Relaxed structures from a DFT study of these cases:
- the reaction O-H* + Hf(NEtMe)4 → O-Hf(NEtMe)3* + HNEtMe (Hf(NEtMe)4 = tetrakis(ethylmethylamido)hafnium) on methylated amorphous SiO2 (a model of SiOCH), with 2.8 Si-CH3 and 1.4 OH per nm²
- tetrakis(ethylmethylamido)hafnium adsorbed on methylated amorphous SiO2 (a model of SiOCH), with 2.8 Si-CH3 and 1.4 OH per nm²

They can include metastable forms and reference structures, such as a clean host or a free molecule. Learned potentials proposed many of the starting structures, and made any amorphous part.

A slab (C16H52HfN4O56Si29), relaxed in r2SCAN+rVV10 with the first 34 atoms held:
158
Lattice="12.0481 0 0 -0.1842 12.0409 0 0 0 35" pbc="T T F"
H 6.495 8.504 6
H 1.397 2.37 6.221
H 5.891 4.253 6.189
H 11.44 11.547 6.236
O 0.269 11.59 6.618
O 0.771 2.226 6.933
O 8.161 3.645 7.092
H 10.634 4.226 7.212
Si 6.606 3.958 7.436
Si 6.571 8.685 7.449
Si 0.771 0.764 7.654
O 7.192 10.182 7.744
H 2.94 4.14 7.884
Si 9.444 3.98 8.027
O 5.941 2.668 8.148
O 7.549 7.546 8.092
O 5.076 8.57 8.086
O 2.237 0.405 8.21
O 6.488 5.182 8.481
O 9.145 0.083 8.704
O 11.695 0.874 8.784
O 9.067 5.368 8.81
O 3.884 10.753 8.875
O 9.703 2.679 8.951
Si 7.654 6.183 8.968
Si 7.948 10.878 9
Si 3.326 0.06 9.346
Si 10.2 1.178 9.301
Si 4.285 9.267 9.312
O 8.806 9.659 9.647
O 2.968 8.441 9.835
O 6.863 11.426 10.101
O 5.329 9.28 10.562
O 2.308 11.819 10.685
Si 3.017 4.299 9.33
O 3.014 5.894 9.467
O 4.472 1.164 9.661
Si 5.367 2.514 9.671
O 4.385 3.747 9.989
O 1.803 3.601 10.149
O 7.309 6.46 10.519
Si 2.848 7.023 10.579
O 6.529 2.623 10.818
O 10.324 1.088 10.902
Si 9.203 9.482 11.212
O 1.405 6.791 11.287
O 11.723 3.269 11.525
O 10.68 10.03 11.479
O 4.132 7.032 11.584
Si 1.293 3.317 11.662
O 9.021 7.968 11.719
Si 7.095 11.468 11.714
Si 10.462 2.342 11.917
O 9.034 3.164 11.851
Si 4.969 8.399 11.917
Si 7.581 2.411 12.038
Si 7.678 7.091 11.953
Si 2.002 0.297 12.131
O 7.937 0.846 12.064
O 8.172 10.346 12.096
O 1.961 1.931 12.21
O 0.316 11.829 12.335
O 6.408 7.961 12.517
O 1.682 4.574 12.643
O 5.865 11.268 12.744
Si 1.157 6.121 12.751
Si 11.421 10.614 12.79
O 3.977 9.249 12.866
O 8.011 5.971 13.045
O 0.254 9.356 13.3
O 2.742 11.625 13.258
O 10.748 1.839 13.404
O 11.7 6.128 13.365
O 7.091 2.752 13.548
O 1.931 7.177 13.734
H 9.227 3.88 13.774
Si 3.356 10.287 13.948
O 10.384 11.252 13.872
Si 1.132 8.48 14.341
Si 5.97 11.243 14.408
Si 10.361 0.722 14.513
O 9.171 4.285 14.649
Si 8.508 5.778 14.585
H 7.072 9.108 14.699
H 8.278 10.389 14.721
O 6.244 0.719 14.938
O 8.799 1.009 14.861
Si 7.402 1.855 14.916
Si 11.31 6.474 14.947
O 2.262 9.506 14.873
O 4.531 10.715 14.946
O 9.721 6.809 14.975
C 7.276 10.122 15.046
H 6.232 5.484 15.437
O 0.078 7.845 15.396
O 11.335 0.95 15.748
C 7.105 6.064 15.737
H 6.83 7.121 15.714
H 11.457 4.151 15.76
H 0.893 5.067 16.081
C 11.849 5.119 16.07
H 7.243 10.125 16.14
H 3.815 0.977 16.325
H 1.644 2.274 16.265
C 7.228 2.771 16.498
H 6.314 3.367 16.514
H 11.342 0.413 16.622
H 10.093 10.336 16.634
H 8.078 3.409 16.717
H 7.358 5.81 16.767
H 11.521 5.315 17.094
H 11.699 9.835 17.142
H 7.141 2.02 17.288
H 1.949 9.766 17.288
C 3.747 1.017 17.422
C 1.68 2.225 17.361
C 10.781 10.311 17.492
H 9.203 0.074 17.673
H 4.208 1.975 17.717
H 0.637 2.259 17.7
H 2.175 3.134 17.735
H 3.991 10.952 17.675
H 5.405 11.995 17.715
N 2.357 1.027 17.84
H 10.331 2.255 17.878
N 11.035 11.658 18.008
C 4.36 11.917 18.021
H 1.356 8.341 18.135
C 2.013 9.215 18.233
H 3.05 8.855 18.308
H 10.335 9.652 18.251
C 9.959 0.21 18.464
C 10.069 1.692 18.777
Hf 0.91 11.89 18.899
H 9.115 2.071 19.147
H 4.315 11.936 19.113
H 9.391 11.706 19.342
N 1.671 10.072 19.354
H 10.828 1.882 19.54
H 1.828 2.583 20.347
H 1.156 7.477 20.284
N 0.826 0.8 20.65
C 1.942 9.475 20.648
H 2.993 9.143 20.685
C 1.035 8.297 20.992
H -0.013 8.604 20.977
H 11.362 11.259 21.05
C 1.33 2.058 21.166
H 1.835 10.25 21.413
C 11.935 0.127 21.53
H 0.487 2.691 21.487
H 11.069 0.764 21.763
H 3.164 1.294 22.015
H 1.264 7.911 21.988
C 2.31 1.898 22.325
H 0.154 11.852 22.479
H 2.677 2.872 22.654
H 1.843 1.413 23.184

A slab (C16H52HfN4O56Si29), relaxed in r2SCAN+rVV10 with the first 34 atoms held:
158
Lattice="12.0481 0 0 -0.1842 12.0409 0 0 0 35" pbc="T T F"
H 6.495 8.504 6
H 1.397 2.37 6.221
H 5.891 4.253 6.189
H 11.44 11.547 6.236
O 0.269 11.59 6.618
O 0.771 2.226 6.933
O 8.161 3.645 7.092
H 10.634 4.226 7.212
Si 6.606 3.958 7.436
Si 6.571 8.685 7.449
Si 0.771 0.764 7.654
O 7.192 10.182 7.744
H 2.94 4.14 7.884
Si 9.444 3.98 8.027
O 5.941 2.668 8.148
O 7.549 7.546 8.092
O 5.076 8.57 8.086
O 2.237 0.405 8.21
O 6.488 5.182 8.481
O 9.145 0.083 8.704
O 11.695 0.874 8.784
O 9.067 5.368 8.81
O 3.884 10.753 8.875
O 9.703 2.679 8.951
Si 7.654 6.183 8.968
Si 7.948 10.878 9
Si 3.326 0.06 9.346
Si 10.2 1.178 9.301
Si 4.285 9.267 9.312
O 8.806 9.659 9.647
O 2.968 8.441 9.835
O 6.863 11.426 10.101
O 5.329 9.28 10.562
O 2.308 11.819 10.685
Si 3.013 4.301 9.329
O 3.003 5.895 9.466
O 4.471 1.166 9.662
Si 5.364 2.517 9.67
O 4.382 3.75 9.987
O 1.801 3.6 10.148
O 7.306 6.465 10.515
Si 2.846 7.023 10.581
O 6.527 2.632 10.816
O 10.323 1.089 10.902
Si 9.195 9.491 11.22
O 1.408 6.79 11.3
O 11.725 3.265 11.528
O 10.66 10.053 11.523
O 4.137 7.027 11.578
Si 1.296 3.314 11.661
O 9.021 7.972 11.718
Si 7.086 11.477 11.715
Si 10.459 2.343 11.917
O 9.034 3.168 11.851
Si 7.68 7.09 11.948
Si 4.976 8.392 11.914
Si 7.578 2.421 12.037
Si 2 0.291 12.128
O 7.932 0.855 12.057
O 8.156 10.349 12.102
O 1.97 1.927 12.203
O 0.31 11.841 12.343
O 6.414 7.959 12.517
O 1.686 4.568 12.647
O 5.855 11.289 12.748
Si 1.159 6.114 12.763
Si 11.424 10.629 12.826
O 3.993 9.233 12.877
O 8.006 5.957 13.026
O 2.736 11.59 13.236
O 0.264 9.367 13.315
O 10.743 1.845 13.406
O 11.704 6.11 13.381
O 7.081 2.766 13.544
O 1.929 7.171 13.747
H 9.254 3.89 13.777
Si 3.36 10.27 13.95
O 10.435 11.276 13.953
Si 1.131 8.476 14.354
Si 5.959 11.267 14.413
Si 10.351 0.758 14.543
O 9.177 4.297 14.65
Si 8.498 5.783 14.569
H 7.072 9.138 14.696
O 8.773 1.006 14.829
H 1.737 1.697 14.833
H 8.272 10.424 14.756
O 6.215 0.747 14.943
Si 7.389 1.869 14.913
Si 11.284 6.481 14.95
O 9.697 6.836 14.938
O 2.274 9.49 14.883
O 4.523 10.729 14.949
C 7.265 10.149 15.057
H 3.409 1.185 15.203
H 6.229 5.451 15.42
O 0.065 7.844 15.397
C 2.397 1.296 15.614
H 11.546 4.149 15.738
C 7.088 6.056 15.715
H 6.788 7.105 15.676
H 2.029 0.284 15.839
O 11.248 1.103 15.809
H 2.433 3.949 15.751
H 4.002 3.24 16.069
C 11.75 5.147 16.129
H 7.211 10.143 16.149
H 0.763 5.223 16.375
C 7.266 2.769 16.509
C 3.01 3.413 16.523
H 11.545 10.285 16.506
H 11.548 0.56 16.617
H 6.368 3.386 16.568
H 8.138 3.385 16.71
H 7.343 5.821 16.749
N 2.402 2.132 16.8
H 1.194 10.503 16.931
H 11.189 5.265 17.06
H 7.188 2.005 17.288
C 0.178 10.531 17.332
H 9.36 0.194 17.414
H 4.648 0.875 17.483
H 3.648 5.225 17.501
H 9.497 10.503 17.577
C 3.167 4.279 17.757
H 4.788 11.218 17.854
N -0.111 11.831 17.938
H 0.098 9.716 18.066
C 9.447 11.449 18.121
H 2.199 4.5 18.211
C 4.667 0.14 18.288
Hf 1.707 1.083 18.375
H 11.78 2.873 18.376
H 3.779 3.774 18.51
C 10.767 11.762 18.823
N 3.366 0.041 18.932
H 8.645 11.363 18.858
H 5.444 0.437 19.009
H 10.857 0.674 19.351
C 0.018 3.141 19.406
H 0.229 4.221 19.396
H 3.513 10.11 19.573
H 10.94 10.995 19.597
N 1.173 2.37 19.834
H 11.178 2.977 20.03
H 1.099 10.592 20.002
C 3.209 11.085 19.987
C 1.872 10.938 20.692
H 3.983 11.353 20.725
H 2.035 3.86 21.026
C 1.744 2.798 21.093
H 1.545 11.888 21.125
H 2.667 2.232 21.252
H 1.94 10.212 21.503
H 11.973 3.231 22.211
C 0.82 2.613 22.294
H 0.503 1.571 22.38
H 1.331 2.894 23.217

A slab (C16H52HfN4O56Si29), relaxed in r2SCAN+rVV10 with the first 34 atoms held:
158
Lattice="12.0481 0 0 -0.1842 12.0409 0 0 0 35" pbc="T T F"
H 6.495 8.504 6
H 1.397 2.37 6.221
H 5.891 4.253 6.189
H 11.44 11.547 6.236
O 0.269 11.59 6.618
O 0.771 2.226 6.933
O 8.161 3.645 7.092
H 10.634 4.226 7.212
Si 6.606 3.958 7.436
Si 6.571 8.685 7.449
Si 0.771 0.764 7.654
O 7.192 10.182 7.744
H 2.94 4.14 7.884
Si 9.444 3.98 8.027
O 5.941 2.668 8.148
O 7.549 7.546 8.092
O 5.076 8.57 8.086
O 2.237 0.405 8.21
O 6.488 5.182 8.481
O 9.145 0.083 8.704
O 11.695 0.874 8.784
O 9.067 5.368 8.81
O 3.884 10.753 8.875
O 9.703 2.679 8.951
Si 7.654 6.183 8.968
Si 7.948 10.878 9
Si 3.326 0.06 9.346
Si 10.2 1.178 9.301
Si 4.285 9.267 9.312
O 8.806 9.659 9.647
O 2.968 8.441 9.835
O 6.863 11.426 10.101
O 5.329 9.28 10.562
O 2.308 11.819 10.685
Si 3.009 4.297 9.33
O 3.005 5.892 9.469
O 4.473 1.164 9.664
Si 5.364 2.517 9.668
O 4.377 3.744 9.99
O 1.795 3.593 10.144
O 7.312 6.465 10.517
Si 2.849 7.023 10.58
O 6.538 2.64 10.801
O 10.323 1.085 10.904
Si 9.201 9.489 11.215
O 1.408 6.796 11.292
O 10.676 10.04 11.494
O 11.729 3.25 11.553
O 4.139 7.029 11.578
Si 1.3 3.311 11.663
O 9.023 7.975 11.72
Si 7.088 11.474 11.715
Si 10.466 2.324 11.937
O 9.043 3.154 11.877
Si 4.975 8.396 11.917
Si 7.573 2.424 12.033
Si 7.682 7.092 11.953
Si 2.006 0.29 12.13
O 7.921 0.858 12.056
O 8.176 10.361 12.098
O 1.974 1.925 12.207
O 0.316 11.836 12.348
O 6.415 7.964 12.517
O 1.694 4.573 12.633
O 5.859 11.273 12.745
Si 1.162 6.119 12.753
Si 11.432 10.61 12.802
O 3.987 9.238 12.875
O 8.014 5.966 13.036
O 2.739 11.599 13.248
O 0.272 9.358 13.304
O 10.758 1.805 13.426
O 11.707 6.116 13.366
O 7.049 2.783 13.526
H 9.224 3.892 13.727
O 1.938 7.17 13.739
O 10.419 11.247 13.917
Si 3.359 10.269 13.956
Si 1.138 8.471 14.353
Si 5.953 11.276 14.411
Si 10.277 0.705 14.516
O 9.177 4.271 14.614
Si 8.514 5.766 14.576
H 3.181 1.69 14.696
H 8.262 10.387 14.701
O 8.723 1.011 14.792
H 4.443 3.657 14.797
H 7.019 9.147 14.796
O 6.174 0.766 14.913
Si 7.345 1.892 14.899
Si 11.314 6.466 14.949
O 2.269 9.494 14.884
H 2.917 4.513 15.017
O 9.724 6.798 14.963
O 4.524 10.725 14.951
H 1.628 2.394 15.137
C 7.264 10.174 15.073
H 6.259 5.423 15.444
O 0.074 7.841 15.393
C 2.55 1.949 15.558
C 3.732 4.013 15.56
C 7.113 6.036 15.73
H 6.806 7.084 15.691
H 1.482 12.016 15.67
H 11.402 4.16 15.803
O 11.024 0.919 15.932
H 11.931 0.626 16.047
H 0.883 5.018 16.076
C 11.842 5.118 16.08
H 4.236 4.764 16.17
H 7.272 10.242 16.164
C 2.217 0.673 16.31
N 3.243 2.92 16.381
C 7.245 2.773 16.502
H 3.123 0.152 16.616
H 6.31 3.325 16.615
H 8.086 3.435 16.681
H 7.377 5.806 16.763
H 11.544 5.348 17.106
H 1.62 0.86 17.212
H 7.253 1.991 17.266
H 5.242 0.539 17.355
H 0.385 2.663 17.69
H 5.168 10.188 17.789
H 4.414 6.318 17.953
H 2.872 5.474 18.148
H 3.505 10.686 18.101
C 5.169 0.215 18.399
Hf 3.421 2.852 18.422
C 4.537 10.794 18.442
C 3.828 5.69 18.643
H 6.192 0.271 18.815
H 10.729 1.323 18.836
C 0.292 2.767 18.776
H 11.666 3.627 18.933
N 4.528 4.463 18.993
H 6.46 5.272 18.958
N 4.303 1.144 19.104
H 0.274 0.643 19.209
C 11.676 1.515 19.344
N 1.599 3.065 19.335
H 6.656 2.784 19.412
H 4.606 10.38 19.449
H 3.599 6.298 19.53
C 5.782 4.75 19.655
C 6.472 3.515 20.201
H 11.475 1.616 20.412
C 4.123 0.801 20.504
H 5.607 5.46 20.481
H 3.355 11.923 20.647
C 1.531 3.542 20.703
H 7.428 3.784 20.652
H 0.838 4.393 20.795
H 5.09 0.665 21.011
H 3.59 1.599 21.03
H 5.858 3.032 20.964
H 2.515 3.89 21.035
H 1.2 2.774 21.416

A slab (C16H52HfN4O56Si29), relaxed in r2SCAN+rVV10 with the first 34 atoms held:
158
Lattice="12.0481 0 0 -0.1842 12.0409 0 0 0 35" pbc="T T F"
H 6.495 8.504 6
H 1.397 2.37 6.221
H 5.891 4.253 6.189
H 11.44 11.547 6.236
O 0.269 11.59 6.618
O 0.771 2.226 6.933
O 8.161 3.645 7.092
H 10.634 4.226 7.212
Si 6.606 3.958 7.436
Si 6.571 8.685 7.449
Si 0.771 0.764 7.654
O 7.192 10.182 7.744
H 2.94 4.14 7.884
Si 9.444 3.98 8.027
O 5.941 2.668 8.148
O 7.549 7.546 8.092
O 5.076 8.57 8.086
O 2.237 0.405 8.21
O 6.488 5.182 8.481
O 9.145 0.083 8.704
O 11.695 0.874 8.784
O 9.067 5.368 8.81
O 3.884 10.753 8.875
O 9.703 2.679 8.951
Si 7.654 6.183 8.968
Si 7.948 10.878 9
Si 3.326 0.06 9.346
Si 10.2 1.178 9.301
Si 4.285 9.267 9.312
O 8.806 9.659 9.647
O 2.968 8.441 9.835
O 6.863 11.426 10.101
O 5.329 9.28 10.562
O 2.308 11.819 10.685
Si 3.018 4.299 9.329
O 3.025 5.895 9.451
O 4.471 1.162 9.661
Si 5.366 2.512 9.667
O 4.383 3.742 9.992
O 1.801 3.613 10.155
O 7.315 6.461 10.52
Si 2.852 7.018 10.568
O 6.54 2.614 10.795
O 10.322 1.089 10.906
Si 9.202 9.488 11.215
O 1.403 6.78 11.261
O 11.724 3.255 11.539
O 10.665 10.069 11.495
O 4.137 7.02 11.573
Si 1.292 3.322 11.667
O 9.028 7.972 11.719
Si 7.09 11.463 11.712
Si 10.458 2.334 11.939
O 9.031 3.156 11.858
Si 4.971 8.389 11.908
Si 7.576 2.409 12.028
Si 7.686 7.091 11.955
Si 2.004 0.303 12.131
O 7.925 0.84 12.079
O 8.161 10.339 12.098
O 1.976 1.939 12.213
O 0.316 11.854 12.361
O 6.408 7.956 12.516
O 1.671 4.583 12.651
Si 1.143 6.133 12.732
O 5.851 11.241 12.725
O 3.956 9.238 12.837
Si 11.389 10.659 12.816
O 8.022 5.973 13.048
O 11.682 6.149 13.335
O 0.213 9.394 13.326
O 2.747 11.635 13.266
O 10.736 1.859 13.438
O 7.041 2.767 13.513
O 1.912 7.204 13.702
H 9.206 3.865 13.837
Si 3.36 10.274 13.927
O 10.356 11.309 13.894
Si 1.11 8.497 14.33
Si 5.979 11.22 14.385
Si 10.333 0.768 14.587
Si 8.49 5.791 14.6
O 9.104 4.278 14.704
H 7.172 9.127 14.658
H 8.31 10.465 14.763
O 6.216 0.703 14.891
O 8.765 1.116 14.907
Si 7.325 1.89 14.898
Si 11.313 6.476 14.928
O 2.249 9.519 14.853
O 4.548 10.668 14.925
O 9.724 6.799 14.981
C 7.309 10.14 15.037
H 2.783 2.174 15.26
O 0.076 7.843 15.388
H 1.022 2.376 15.456
H 6.211 5.556 15.471
C 7.089 6.146 15.733
H 6.823 7.202 15.652
H 11.446 4.16 15.769
H 1.626 0.166 15.882
O 11.258 0.91 15.856
H 0.948 5.023 15.869
C 1.952 2.152 15.973
C 11.914 5.115 16.004
H 7.234 10.116 16.128
H 5.881 3.243 16.26
H 3.916 0.544 16.36
C 6.889 2.846 16.402
N 1.846 0.828 16.627
H 7.559 3.66 16.646
H 10.485 9.613 16.63
H 2.129 2.909 16.739
H 7.343 5.951 16.777
H 9.656 2.545 16.911
H 2.752 10.349 17.004
H -0.001 10.352 16.975
H 11.738 5.336 17.058
C 3.18 0.45 17.166
H 6.851 2.156 17.247
C 11.104 10.017 17.444
C 3.037 11.094 17.747
H 9.919 4.063 17.757
Hf 11.794 0.693 17.879
H 3.437 1.191 17.923
C 9.779 2.983 17.9
H 11.386 9.182 18.105
H 8.66 10.043 18.128
H 4.057 10.863 18.057
N 10.455 11.103 18.149
H 8.268 0.407 18.307
H 8.839 2.851 18.455
N 10.876 2.357 18.614
H 2.376 11.008 18.607
C 9.235 10.698 18.802
C 8.378 11.886 19.197
H 1.955 2.195 19.331
H 10.984 5.045 19.45
H 0.547 4.323 19.539
N 0.904 0.391 19.58
H 9.46 10.084 19.692
H 7.477 11.56 19.718
H 9.114 0.526 19.85
C 1.897 1.345 20.021
C 10.999 2.919 19.954
C 11.6 4.323 19.988
H 0.156 10.469 19.992
H 2.904 0.899 20.094
H 10.001 2.95 20.423
C 0.613 11.316 20.51
H 11.607 2.25 20.559
H 1.62 10.989 20.823
H 1.672 1.772 21.01
H 11.69 4.673 21.019
H 10.805 11.87 21.467
C 11.83 11.624 21.754
H 0.372 0.427 22.316
H 11.802 10.762 22.425

A slab (C16H52HfN4O56Si29), relaxed in r2SCAN+rVV10 with the first 34 atoms held:
158
Lattice="12.0481 0 0 -0.1842 12.0409 0 0 0 35" pbc="T T F"
H 6.495 8.504 6
H 1.397 2.37 6.221
H 5.891 4.253 6.189
H 11.44 11.547 6.236
O 0.269 11.59 6.618
O 0.771 2.226 6.933
O 8.161 3.645 7.092
H 10.634 4.226 7.212
Si 6.606 3.958 7.436
Si 6.571 8.685 7.449
Si 0.771 0.764 7.654
O 7.192 10.182 7.744
H 2.94 4.14 7.884
Si 9.444 3.98 8.027
O 5.941 2.668 8.148
O 7.549 7.546 8.092
O 5.076 8.57 8.086
O 2.237 0.405 8.21
O 6.488 5.182 8.481
O 9.145 0.083 8.704
O 11.695 0.874 8.784
O 9.067 5.368 8.81
O 3.884 10.753 8.875
O 9.703 2.679 8.951
Si 7.654 6.183 8.968
Si 7.948 10.878 9
Si 3.326 0.06 9.346
Si 10.2 1.178 9.301
Si 4.285 9.267 9.312
O 8.806 9.659 9.647
O 2.968 8.441 9.835
O 6.863 11.426 10.101
O 5.329 9.28 10.562
O 2.308 11.819 10.685
Si 3.017 4.298 9.329
O 3.016 5.893 9.462
O 4.473 1.164 9.662
Si 5.367 2.515 9.67
O 4.384 3.746 9.99
O 1.803 3.599 10.147
O 7.307 6.46 10.517
Si 2.848 7.021 10.575
O 6.533 2.627 10.813
O 10.323 1.09 10.903
Si 9.199 9.482 11.215
O 1.403 6.79 11.276
O 11.723 3.267 11.525
O 10.674 10.03 11.489
O 4.133 7.029 11.58
Si 1.293 3.316 11.661
O 9.017 7.968 11.72
Si 7.092 11.469 11.714
Si 10.465 2.34 11.924
O 9.036 3.16 11.868
Si 4.967 8.397 11.914
Si 7.577 2.411 12.039
Si 7.674 7.09 11.952
Si 1.999 0.295 12.13
O 7.936 0.847 12.057
O 8.166 10.346 12.098
O 1.96 1.929 12.21
O 0.311 11.83 12.329
O 6.405 7.96 12.516
O 1.681 4.575 12.638
Si 1.152 6.121 12.74
O 5.86 11.277 12.745
Si 11.422 10.616 12.796
O 3.976 9.248 12.863
O 8.003 5.967 13.041
O 11.691 6.129 13.343
O 0.256 9.362 13.309
O 2.73 11.615 13.259
O 10.766 1.838 13.412
O 7.069 2.749 13.543
O 1.926 7.173 13.726
H 9.218 3.881 13.754
Si 3.349 10.278 13.948
O 10.394 11.258 13.887
Si 1.13 8.474 14.345
Si 5.961 11.247 14.409
Si 10.347 0.729 14.515
O 9.16 4.275 14.635
Si 8.502 5.77 14.58
H 7.065 9.109 14.64
O 8.779 1.003 14.819
H 8.269 10.387 14.759
Si 7.389 1.855 14.911
Si 11.306 6.462 14.928
O 2.267 9.489 14.88
O 4.525 10.712 14.944
O 6.23 0.72 14.951
O 9.717 6.799 14.966
C 7.256 10.107 15.039
H 6.229 5.477 15.442
O 0.074 7.827 15.388
C 7.104 6.057 15.738
H 6.828 7.114 15.715
O 11.271 0.964 15.796
H 11.427 4.14 15.771
H 0.899 5.028 16
C 11.857 5.105 16.038
H 7.183 10.059 16.129
H 10.724 10.055 16.311
H 2.421 11.693 16.378
C 7.257 2.758 16.505
H 11.221 0.377 16.622
H 6.356 3.369 16.552
H 1.498 0.979 16.698
H 8.125 3.379 16.711
H 7.361 5.803 16.767
H 3.233 1.195 16.981
C 2.402 0.48 17.065
H 11.586 5.333 17.072
H 0.256 10.114 17.1
H 8.951 11.428 17.09
H 7.176 1.996 17.285
H 3.784 10.172 17.314
C 11.227 10.152 17.283
H 1.537 3.159 17.741
H 10.961 9.266 17.871
N 10.875 11.414 17.936
C 9.426 11.579 18.071
H 9.407 0.581 18.34
N 2.227 0.026 18.438
C 3.575 10.089 18.38
H 2.747 9.387 18.51
H 2.077 4.548 18.687
C 1.69 3.53 18.756
H 8.895 9.603 18.81
H 4.273 0.082 18.875
H 4.459 9.666 18.863
H 11.695 4.141 19.027
C 3.23 11.443 18.998
C 8.772 10.651 19.088
Hf 0.395 0.263 19.246
H 2.446 2.904 19.235
H 7.7 10.851 19.158
C 0.391 3.506 19.535
N 11.907 2.169 19.682
H 9.849 2.705 19.745
H 0.459 9.558 19.813
H 9.215 10.789 20.079
H 3.076 11.321 20.074
C 10.61 2.177 20.337
H 10.242 1.154 20.502
H 0.541 3.956 20.53
C 0.412 9.85 20.869
N 0.245 11.287 20.995
H 10.656 2.655 21.327
H 11.618 9.303 21.318
H 1.337 9.485 21.335
H 11.989 0.738 22.349
C 0.102 11.742 22.365
H 2.353 0.232 22.704
H 11.367 11.155 22.874
C 1.393 11.669 23.176
H 1.761 10.646 23.258
H 1.416 0.003 24.19

A slab (C16H52HfN4O56Si29), relaxed in r2SCAN+rVV10 with the first 34 atoms held:
158
Lattice="12.0481 0 0 -0.1842 12.0409 0 0 0 35" pbc="T T F"
H 6.495 8.504 6
H 1.397 2.37 6.221
H 5.891 4.253 6.189
H 11.44 11.547 6.236
O 0.269 11.59 6.618
O 0.771 2.226 6.933
O 8.161 3.645 7.092
H 10.634 4.226 7.212
Si 6.606 3.958 7.436
Si 6.571 8.685 7.449
Si 0.771 0.764 7.654
O 7.192 10.182 7.744
H 2.94 4.14 7.884
Si 9.444 3.98 8.027
O 5.941 2.668 8.148
O 7.549 7.546 8.092
O 5.076 8.57 8.086
O 2.237 0.405 8.21
O 6.488 5.182 8.481
O 9.145 0.083 8.704
O 11.695 0.874 8.784
O 9.067 5.368 8.81
O 3.884 10.753 8.875
O 9.703 2.679 8.951
Si 7.654 6.183 8.968
Si 7.948 10.878 9
Si 3.326 0.06 9.346
Si 10.2 1.178 9.301
Si 4.285 9.267 9.312
O 8.806 9.659 9.647
O 2.968 8.441 9.835
O 6.863 11.426 10.101
O 5.329 9.28 10.562
O 2.308 11.819 10.685
Si 3.017 4.298 9.329
O 3.021 5.895 9.453
O 4.471 1.163 9.661
Si 5.366 2.512 9.667
O 4.383 3.742 9.992
O 1.801 3.611 10.155
O 7.315 6.461 10.52
Si 2.85 7.019 10.569
O 6.54 2.614 10.795
O 10.323 1.09 10.906
Si 9.202 9.489 11.215
O 1.402 6.781 11.265
O 11.724 3.257 11.539
O 10.664 10.07 11.497
O 4.137 7.02 11.573
Si 1.292 3.322 11.667
O 9.028 7.972 11.718
Si 7.091 11.463 11.712
Si 10.458 2.335 11.938
O 9.031 3.157 11.856
Si 4.97 8.389 11.907
Si 7.577 2.409 12.027
Si 7.685 7.092 11.955
Si 2.004 0.303 12.131
O 7.926 0.84 12.079
O 8.161 10.339 12.098
O 1.975 1.938 12.214
O 0.316 11.852 12.363
O 6.407 7.957 12.516
O 1.674 4.582 12.65
Si 1.144 6.132 12.736
O 5.851 11.242 12.723
O 3.955 9.238 12.836
Si 11.388 10.659 12.82
O 8.021 5.974 13.048
O 11.686 6.142 13.344
O 0.209 9.391 13.331
O 2.748 11.636 13.267
O 10.737 1.859 13.437
O 7.041 2.767 13.512
O 1.912 7.204 13.706
H 9.205 3.868 13.835
Si 3.36 10.274 13.926
O 10.357 11.31 13.898
Si 1.109 8.496 14.333
Si 5.98 11.22 14.384
Si 10.338 0.772 14.589
Si 8.49 5.793 14.6
H 7.174 9.127 14.649
O 9.102 4.28 14.702
H 8.31 10.465 14.773
O 6.22 0.701 14.891
O 8.769 1.119 14.91
Si 7.327 1.891 14.897
Si 11.312 6.475 14.935
O 2.249 9.52 14.853
O 4.549 10.667 14.923
O 9.724 6.802 14.98
C 7.308 10.138 15.037
H 2.777 2.197 15.23
O 0.078 7.841 15.393
H 1.019 2.406 15.453
H 6.211 5.56 15.475
H 6.824 7.206 15.649
C 7.09 6.151 15.734
H 11.436 4.161 15.784
H 1.619 0.196 15.875
O 11.266 0.918 15.855
H 0.935 5.025 15.904
C 1.956 2.18 15.956
C 11.9 5.117 16.022
H 7.222 10.106 16.127
H 5.873 3.248 16.241
H 3.917 0.563 16.313
C 6.881 2.851 16.396
N 1.854 0.859 16.615
H 7.548 3.667 16.643
H 10.617 9.665 16.636
H 2.148 2.938 16.717
H 7.345 5.96 16.777
H 9.608 2.481 16.915
H 2.77 10.374 16.993
C 3.196 0.477 17.133
H 11.706 5.342 17.073
H 0.104 10.414 17.079
H 6.833 2.165 17.243
C 11.183 10.068 17.486
H 9.841 4.049 17.693
C 3.062 11.126 17.725
Hf 11.812 0.739 17.883
H 3.471 1.224 17.878
C 9.747 2.968 17.879
H 8.723 10.032 18.012
H 4.087 10.9 18.023
H 8.254 0.376 18.083
H 11.434 9.232 18.157
N 10.481 11.143 18.157
H 8.829 2.818 18.46
N 10.914 2.441 18.559
H 2.412 11.046 18.594
C 9.222 10.716 18.718
C 8.304 11.887 19.01
H 2.087 2.195 19.337
H 11.302 4.274 19.488
H 7.37 11.548 19.463
N 0.945 0.441 19.572
H 9.388 10.127 19.637
H 8.965 0.557 19.687
C 11.204 3.21 19.763
C 1.994 1.335 20.009
H 0.176 10.517 19.992
H 2.978 0.836 20.054
H 0.118 2.896 20.16
C 0.608 11.376 20.512
H 9.176 3.426 20.55
C 10.162 3.088 20.871
H 1.6 11.057 20.874
H 1.809 1.744 21.014
H 10.08 2.052 21.205
H 10.749 11.903 21.365
H 10.455 3.697 21.729
C 11.768 11.712 21.707
H 0.257 0.562 22.231
H 11.743 10.888 22.424
